Relaxed point defects in In4SbAs3 (P-43m)

Each is one defect in a periodic cell, named by the atoms that it adds and removes. Nearby atoms may have rearranged, and its site needn't be the most stable one. Unless it was free, the lattice is the bulk crystal's, which may come from another functional.

One interstitial N atom (As36In48NSb12, charge +1), relaxed in r2SCAN+rVV10:
97
Lattice="6.1948 12.3895 6.1948 6.1948 6.1948 -12.3895 -6.1948 12.3895 -6.1948" pbc="T T T"
As 3.086 12.372 -15.441
In 1.908 23.181 -14.147
In 4.614 13.96 -13.968
In 1.593 16.952 -13.98
Sb -0.041 12.408 -12.366
As 3.118 15.483 -12.391
Sb 0.011 18.578 -12.396
As 3.172 21.663 -12.386
As 3.057 9.312 -12.345
Sb 6.234 12.391 -12.341
Sb 6.22 6.343 -12.164
In 4.338 11.087 -10.826
In 1.515 14.097 -10.821
In -1.639 17.018 -10.793
In 4.624 17 -10.819
In 1.596 20.221 -10.82
In 4.612 23.199 -10.779
In 7.796 26.368 -10.758
As 5.541 9.27 -9.304
N 7.296 9.288 -9.3
As 6.217 15.506 -9.297
As -0.027 15.56 -9.284
As 3.116 18.609 -9.349
As 0.007 21.681 -9.298
As 6.199 21.675 -9.29
As 3.079 24.778 -9.308
As 6.181 27.862 -9.279
As -3.117 12.409 -9.239
As 2.919 12.547 -9.215
As 9.347 18.611 -9.227
In 4.325 7.472 -7.751
In 1.543 10.78 -7.783
In -1.564 14.003 -7.807
In 4.627 14.009 -7.797
In 1.658 17.011 -7.826
In 7.819 16.995 -7.792
In 4.584 20.194 -7.804
In 1.599 23.185 -7.797
In 7.741 23.19 -7.771
In 4.557 26.379 -7.796
In 10.828 20.217 -7.707
Sb 6.244 12.233 -6.391
As 3.061 9.254 -6.23
Sb -0.015 12.387 -6.17
As -3.02 15.519 -6.2
As 3.118 15.489 -6.204
As 9.3 15.473 -6.204
Sb 0.1 18.628 -6.207
Sb 6.175 18.574 -6.216
As 3.106 21.698 -6.193
As -3.109 9.3 -6.149
In 4.639 10.745 -4.675
In 7.768 13.893 -4.708
In 1.582 7.744 -4.597
In -1.552 10.737 -4.57
In 1.627 13.981 -4.617
In -1.49 17.012 -4.642
In 4.587 16.994 -4.592
In 10.768 16.966 -4.579
In 7.716 20.2 -4.597
In 4.552 23.208 -4.565
In -4.279 13.992 -4.462
In 1.622 20.248 -4.549
As 3.127 12.335 -3.17
As 6.131 15.359 -3.182
As 9.072 18.416 -3.15
As -2.931 18.693 -3.18
As -0.011 3.095 -3.078
As 3.087 6.197 -3.061
As 0.031 9.241 -3.08
As 0.04 15.476 -3.104
As 3.102 18.591 -3.086
As 6.147 21.685 -3.083
As -2.967 12.296 -2.986
As 0.063 21.78 -3.033
In 1.589 4.57 -1.584
In 4.623 7.787 -1.59
In 1.656 10.759 -1.639
In 4.556 13.929 -1.616
In -1.49 13.969 -1.553
In 7.646 16.826 -1.605
In 1.617 16.983 -1.595
In -1.513 20.247 -1.586
In 4.567 20.188 -1.566
In 1.582 23.292 -1.453
As 3.156 9.311 0.007
Sb 0.112 12.356 0.019
Sb 6.204 12.396 0
As 3.108 15.469 -0.001
As 9.267 15.482 0.012
Sb 6.163 18.545 -0.003
Sb 0.024 18.581 0.009
In 1.639 7.848 1.595
In 4.624 10.823 1.632
In 1.648 13.993 1.641
In 7.787 13.989 1.621
In 4.564 16.982 1.624

One interstitial Ni atom (As18In24NiSb6, charge -2), loosely relaxed in r2SCAN+rVV10:
49
Lattice="-6.1948 -6.1948 6.1948 -6.1948 6.1948 6.1948 -6.1948 0 -12.3895" pbc="T T T"
In -7.896 1.515 -7.844
As -9.297 -3.124 -6.417
Sb -6.15 0.012 -6.259
As -9.36 2.999 -6.241
Sb -12.107 -5.94 -5.935
In -7.818 -1.636 -4.785
In -13.852 4.661 -4.705
In -10.742 1.467 -4.567
In -10.16 -3.962 -3.986
As -12.624 -3.144 -3.174
As -12.41 2.991 -3.167
As -6.163 3.042 -3.169
As -3.057 0.012 -3.095
As -6.269 -3.033 -3.029
As -9.223 -0.075 -3.021
Ni -8.731 -2.463 -2.493
In -11.034 -1.66 -1.666
In -14.043 1.511 -1.734
In -4.58 -1.584 -1.615
In -7.803 1.635 -1.61
In -10.843 4.431 -1.611
As -9.27 -3.017 -0.077
Sb -12.453 0.022 0.016
Sb -6.211 0.008 -0.002
As -9.307 3.065 0.056
In -10.692 -4.578 1.525
In -14.012 -1.737 1.523
In -7.842 -1.58 1.596
In -4.607 1.607 1.596
In -7.787 4.596 1.603
In -10.873 1.643 1.669
As -15.554 -0.259 3.036
As -3.128 -0.074 3.008
As -6.279 -3.142 3.054
As -9.327 0.019 3.11
As -6.21 3.096 3.122
In -10.825 -1.632 4.541
In -4.653 -1.648 4.475
In -14.113 1.417 4.498
In -7.803 1.582 4.616
In -7.689 -4.734 4.68
In -4.724 4.645 4.697
As -9.342 -3.165 6.096
Sb -6.199 -0.071 6.175
Sb -12.392 -0.002 6.156
As -9.255 3.137 6.194
In -7.933 -1.629 7.701
In -10.805 1.637 7.759
As -9.407 -0.068 9.227

One interstitial Ni atom (As18In24NiSb6, charge -1, atomic moments summing to 0.6 μB), relaxed in r2SCAN+rVV10:
49
Lattice="-6.1948 -6.1948 6.1948 -6.1948 6.1948 6.1948 -6.1948 0 -12.3895" pbc="T T T"
In -7.887 1.527 -7.836
As -9.301 -3.097 -6.384
Sb -6.139 0.028 -6.266
As -9.357 3.02 -6.238
Sb -12.121 -5.942 -5.941
In -7.793 -1.612 -4.803
In -10.773 1.49 -4.594
In -10.248 -4.034 -4.053
As -12.42 3.012 -3.169
As -6.194 3.034 -3.158
As -12.586 -3.1 -3.128
As -6.288 -3.057 -3.059
As -9.266 -0.104 -3.07
As -3.067 -0.015 -3.099
Ni -8.705 -2.473 -2.477
In -14.04 1.528 -1.712
In -11.023 -1.612 -1.613
In -4.615 -1.587 -1.612
In -7.812 1.573 -1.617
In -10.847 4.46 -1.624
As -9.282 -3.065 -0.103
Sb -12.463 0.045 0.036
Sb -6.197 0.02 0.016
As -9.314 3.055 0.015
In -14.012 -1.717 1.527
In -10.71 -4.594 1.553
In -7.831 -1.601 1.561
In -4.596 1.627 1.617
In -7.799 4.575 1.584
In -10.847 1.63 1.657
As -3.12 -0.067 3.017
As -6.279 -3.15 3.051
As -15.522 -0.203 3.062
As -9.328 -0.014 3.088
As -6.217 3.105 3.124
In -10.822 -1.652 4.543
In -4.668 -1.631 4.478
In -14.036 1.389 4.548
In -7.817 1.574 4.589
In -7.7 -4.736 4.674
In -4.72 4.657 4.694
As -9.326 -3.165 6.109
Sb -6.212 -0.057 6.162
Sb -12.349 -0.028 6.195
As -9.266 3.131 6.17
In -7.909 -1.619 7.704
In -7.677 4.662 7.672
In -10.777 1.644 7.775
As -9.382 -0.062 9.246

One interstitial Ni atom (As18In24NiSb6, charge +1, atomic moments summing to 0.9 μB), loosely relaxed in r2SCAN+rVV10:
49
Lattice="-6.1948 -6.1948 6.1948 -6.1948 6.1948 6.1948 -6.1948 0 -12.3895" pbc="T T T"
As -9.312 -0.034 -9.27
In -7.83 1.58 -7.784
As -9.219 -3.137 -6.175
Sb -12.397 -0.007 -6.167
Sb -6.165 0.03 -6.204
As -9.298 3.103 -6.203
In -10.901 -4.558 -4.572
In -7.834 -1.468 -4.605
In -10.791 1.619 -4.609
Ni -8.271 -4.102 -4.099
As -12.441 -3.082 -3.067
As -9.314 0.048 -3.072
As -3.108 -0.029 -3.091
As -12.389 3.126 -3.14
As -6.186 3.09 -3.087
In -10.771 -1.62 -1.621
In -4.631 -1.619 -1.611
In -13.935 1.586 -1.643
In -7.786 1.62 -1.582
In -10.809 4.622 -1.635
In -7.834 -4.585 -1.457
Sb -12.36 -0.018 -0.033
Sb -6.209 -0.017 -0.003
As -9.28 3.147 -0.033
As -9.313 -3.061 0.058
In -10.733 1.577 1.537
In -10.779 -4.597 1.635
In -13.941 -1.633 1.565
In -7.771 -1.593 1.646
In -1.629 -1.586 1.582
In -4.602 1.576 1.602
In -7.782 4.605 1.603
As -12.425 3.02 3.021
As -6.202 -3.138 3.117
As -15.403 0.032 3.051
As -9.277 0.016 3.103
As -6.187 3.095 3.09
In -7.819 -4.617 4.615
In -10.779 -1.595 4.578
In -4.639 -1.618 4.618
In -7.773 1.603 4.598
As -9.311 -3.107 6.195
Sb -12.357 -0.005 6.203
As -9.301 3.092 6.173
Sb -6.19 6.181 6.189
In -7.828 -1.603 7.792
In -10.775 1.612 7.795
As -9.291 0.011 9.29
In -10.781 -1.596 10.772

One interstitial Ni atom (As18In24NiSb6, charge +3, atomic moments summing to 1 μB), loosely relaxed in r2SCAN+rVV10:
49
Lattice="-6.1948 -6.1948 6.1948 -6.1948 6.1948 6.1948 -6.1948 0 -12.3895" pbc="T T T"
In -7.835 1.574 -7.796
Sb -12.366 -0.051 -6.177
Sb -6.168 0.018 -6.22
As -9.316 3.091 -6.225
As -9.219 -3.141 -6.131
In -10.908 -4.521 -4.572
In -7.817 -1.463 -4.571
In -10.783 1.6 -4.622
As -12.367 3.108 -3.154
As -3.073 -0.029 -3.124
As -6.167 3.07 -3.077
As -12.442 -3.052 -3.022
As -9.334 0.038 -3.043
In -13.977 1.612 -1.712
In -10.819 -1.563 -1.558
In -4.513 -1.604 -1.585
In -7.758 1.596 -1.583
In -10.812 4.582 -1.621
In -7.834 -4.537 -1.49
Sb -6.191 -0.064 -0.024
As -9.243 3.14 -0.048
As -9.345 -3.048 0.054
Sb -12.48 0.102 0.104
In -10.786 -4.614 1.623
In -13.975 -1.71 1.597
In -7.766 -1.617 1.625
In -10.621 1.602 1.574
In -4.584 1.564 1.581
In -7.758 4.597 1.582
Ni -14.118 1.722 1.733
As -15.431 0.053 3.032
As -12.44 3.017 3.005
As -6.19 -3.159 3.091
As -9.248 -0.024 3.117
As -3.086 -0.046 3.081
As -6.179 3.076 3.066
In -4.637 -1.606 4.534
In -7.815 -4.605 4.597
In -10.772 -1.604 4.595
In -7.733 1.575 4.583
In -4.611 4.593 4.562
As -9.299 -3.114 6.193
Sb -12.375 0.005 6.169
As -9.255 3.043 6.17
In -7.813 -1.613 7.794
In -10.775 1.595 7.773
In -7.792 4.584 7.762
As -9.307 -0.013 9.273
Sb -12.382 -0.002 12.38

One interstitial Ni atom (As36In48NiSb12), relaxed in r2SCAN+rVV10:
97
Lattice="6.1948 12.3895 6.1948 6.1948 6.1948 -12.3895 -6.1948 12.3895 -6.1948" pbc="T T T"
In 1.528 20.219 -16.957
As 0.029 15.5 -15.502
In 1.637 17.025 -14.019
In 4.603 26.411 -13.976
In 4.572 20.233 -13.901
As 3.106 9.292 -12.396
Sb 0.013 12.391 -12.391
As -3.088 15.493 -12.39
As 3.125 15.498 -12.416
Sb 0.028 18.597 -12.403
As 3.074 21.719 -12.339
In 4.586 10.808 -10.803
In 1.618 14.006 -10.814
In -1.58 16.993 -10.805
In 4.598 16.998 -10.797
In 1.59 20.191 -10.767
In 4.6 23.207 -10.765
As 3.102 6.193 -9.292
As 6.154 9.318 -9.27
As 3.103 12.402 -9.304
As 9.277 12.443 -9.269
As 0.022 15.494 -9.31
As 6.193 15.5 -9.297
As 3.103 18.589 -9.29
As 6.204 21.687 -9.293
As 3.108 24.807 -9.278
In 4.583 7.792 -7.783
In 1.623 10.772 -7.82
In 7.808 10.79 -7.812
In -1.554 13.968 -7.828
In 4.612 13.988 -7.805
In 1.611 16.983 -7.799
In 7.8 16.989 -7.801
In 4.603 20.191 -7.798
In 1.61 23.188 -7.799
In 7.804 23.187 -7.799
In 4.619 26.402 -7.792
Sb 0.01 6.19 -6.195
As 3.1 9.285 -6.184
Sb -6.172 12.389 -6.193
Sb 0.037 12.365 -6.222
Sb 6.204 12.383 -6.203
As -3.027 15.426 -6.177
As 3.12 15.487 -6.208
As 9.293 15.5 -6.183
Sb 0.004 18.567 -6.192
Sb 6.202 18.583 -6.2
As 3.102 21.681 -6.2
In 1.613 7.779 -4.588
In -1.561 10.766 -4.631
In 4.61 10.789 -4.605
In 1.641 13.965 -4.633
In 7.793 13.988 -4.604
In 4.604 16.987 -4.603
In 10.799 16.995 -4.596
In -1.625 17.064 -4.561
In 1.602 20.187 -4.601
In 7.804 20.182 -4.605
In 4.607 23.176 -4.606
Ni -2.106 14.504 -4.068
As -3.023 12.412 -3.159
As -0.005 15.427 -3.159
As 0.02 3.095 -3.09
As -3.084 6.192 -3.102
As 3.122 6.181 -3.089
As 0.019 9.283 -3.101
As 6.192 9.296 -3.083
As 3.123 12.385 -3.105
As 6.199 15.483 -3.103
As 3.092 18.571 -3.109
As 0.011 21.692 -3.098
As 6.202 21.668 -3.109
As 3.113 24.775 -3.112
In 1.637 4.574 -1.572
In -1.574 7.785 -1.607
In 4.597 7.799 -1.59
In 1.606 10.803 -1.62
In 4.603 13.99 -1.602
In 1.572 16.967 -1.625
In 7.797 16.983 -1.605
In 4.6 20.169 -1.612
In 1.62 23.188 -1.606
Sb 0.029 6.183 0.007
As 3.097 9.307 -0.006
Sb 0.006 12.392 -0.014
Sb 6.204 12.387 -0.001
As 3.093 15.484 -0.01
Sb -0.006 18.574 -0.012
As 3.108 21.67 -0.015
In 1.594 7.825 1.592
In 4.598 10.798 1.597
In 1.603 13.991 1.596
In 7.804 13.99 1.594
In 4.605 16.98 1.593
In 1.611 20.176 1.583
As 3.104 12.393 3.098
In 4.608 13.99 4.594
